Relaxed structures from a DFT study of cleavage through a sheet of S on Si sites in the (111) plane of Si (Fd-3m); 1.95 S per nm² or 1 per 4 primitive cells of the plane, neutral cell, cut between atomic planes 2.36 Å apart

They can include metastable forms, forms that only their symmetry keeps from distorting, and reference structures, such as a clean host or a free molecule. Many lattices were held, and may come from another functional. Learned potentials proposed many of the starting structures, and made any amorphous part.

A slab (1 S and 47 Si atoms), relaxed in r2SCAN with the first 16 atoms held:
48
Lattice="7.6933 0 0 3.8467 6.6626 0 0 0 29" pbc="T T F"
Si 3.844 0 12.532
Si 7.691 0 12.532
Si 5.767 3.331 12.532
Si 9.614 3.331 12.532
Si 1.921 1.11 13.317
Si 5.767 1.11 13.317
Si 3.844 4.442 13.317
Si 7.691 4.442 13.317
Si 1.921 1.11 15.672
Si 5.767 1.11 15.672
Si 3.844 4.442 15.672
Si 7.691 4.442 15.672
Si 3.844 2.221 16.458
Si 7.691 2.221 16.458
Si 5.767 5.552 16.458
Si 9.614 5.552 16.458
Si 3.844 1.141 5.854
Si 7.691 1.141 5.852
Si 1.921 0.015 6.337
Si 5.767 0.015 6.337
Si 5.768 4.501 7.118
Si 9.613 4.501 7.118
Si 3.844 3.113 7.168
Si 7.691 3.111 7.169
Si 5.768 5.482 9.335
Si 9.613 5.482 9.335
Si 3.844 2.284 9.403
Si 7.691 2.282 9.404
Si 3.844 6.651 10.077
Si 7.691 6.654 10.077
Si 1.92 3.318 10.25
Si 5.767 3.318 10.25
Si 3.844 2.078 18.849
Si 7.691 2.279 18.83
Si 5.726 5.556 18.79
Si 9.655 5.556 18.79
Si 1.995 3.339 19.537
Si 5.693 3.339 19.537
Si 7.691 0.058 19.598
Si 7.691 6.447 19.738
Si 7.691 0.364 21.921
Si 5.777 3.591 21.853
Si 9.604 3.591 21.853
Si 7.691 5.039 21.929
Si 3.844 0.634 22.273
S 3.844 4.716 22.6
Si 1.82 1.494 23.018
Si 5.868 1.494 23.018

A periodic cell of the crystal with a sheet of the guest (Si47S), relaxed in r2SCAN with its height free:
{"group": "P3m1", "cell": {"a": 7.693, "c": 18.799}, "sites": [["S", "1b", "1/3", "2/3", 0.0617], ["Si", "1a", 0, 0, 0.1043], ["Si", "1a", 0, 0, 0.2291], ["Si", "1a", 0, 0, 0.6056], ["Si", "1a", 0, 0, 0.7314], ["Si", "1b", "1/3", "2/3", 0.4372], ["Si", "1b", "1/3", "2/3", 0.5624], ["Si", "1b", "1/3", "2/3", 0.9382], ["Si", "1c", "2/3", "1/3", 0.271], ["Si", "1c", "2/3", "1/3", 0.3968], ["Si", "1c", "2/3", "1/3", 0.7705], ["Si", "1c", "2/3", "1/3", 0.8954], ["Si", "3d", 0.0002, 0.5001, 0.6041], ["Si", "3d", 0.1667, 0.3334, 0.2702], ["Si", "3d", 0.1667, 0.3335, 0.3956], ["Si", "3d", 0.167, 0.334, 0.897], ["Si", "3d", 0.1678, 0.3356, 0.7716], ["Si", "3d", 0.3297, 0.1649, 0.0606], ["Si", "3d", 0.3326, 0.1663, 0.5629], ["Si", "3d", 0.3328, 0.1664, 0.4376], ["Si", "3d", 0.3338, 0.1669, 0.9364], ["Si", "3d", 0.5, 0.0001, 0.7293], ["Si", "3d", 0.5002, 0.0003, 0.2289], ["Si", "3d", 0.511, 0.0221, 0.1046]]}

A periodic cell of the crystal with a sheet of the guest (1 S and 47 Si atoms), relaxed in r2SCAN with its height free:
48
Lattice="7.6933 0 0 3.8467 6.6626 0 0 0 18.8937" pbc="T T T"
Si 2.016 1.045 1.161
Si 5.828 1.076 1.196
Si 3.897 4.4 1.25
Si 7.741 4.391 1.196
Si 7.773 2.163 1.944
Si 3.904 2.174 1.993
Si 5.828 5.508 1.993
Si 9.652 5.52 1.984
Si 3.862 2.186 4.343
Si 7.731 2.187 4.313
Si 5.797 5.538 4.343
Si 9.636 5.529 4.341
Si 1.943 3.308 5.124
Si 5.792 3.306 5.088
Si 3.866 6.639 5.124
Si 7.715 6.638 5.141
Si 5.757 3.326 7.444
Si 9.607 3.322 7.482
Si 7.688 6.653 7.492
Si 11.532 6.657 7.482
Si 1.914 1.104 8.273
Si 5.761 1.122 8.251
Si 3.837 4.435 8.267
Si 7.669 4.425 8.251
Si 1.893 1.115 10.633
Si 5.736 1.147 10.598
Si 7.634 4.435 10.598
Si 3.796 4.459 10.633
Si 9.533 5.588 11.339
Si 3.812 2.235 11.419
Si 7.662 2.226 11.42
Si 5.73 5.557 11.419
Si 9.499 5.608 13.681
Si 3.796 2.242 13.784
Si 7.654 2.231 13.787
Si 5.716 5.567 13.784
Si 9.573 3.404 14.483
Si 11.445 6.646 14.483
Si 3.749 0.044 14.641
Si 5.731 3.342 14.562
Si 9.681 4.103 16.698
Si 10.893 6.202 16.698
Si 5.833 3.283 16.916
Si 3.694 0.076 17.059
Si 5.692 1.093 17.748
Si 7.659 4.499 17.748
Si 3.982 4.351 17.824
S 1.919 1.1 17.875
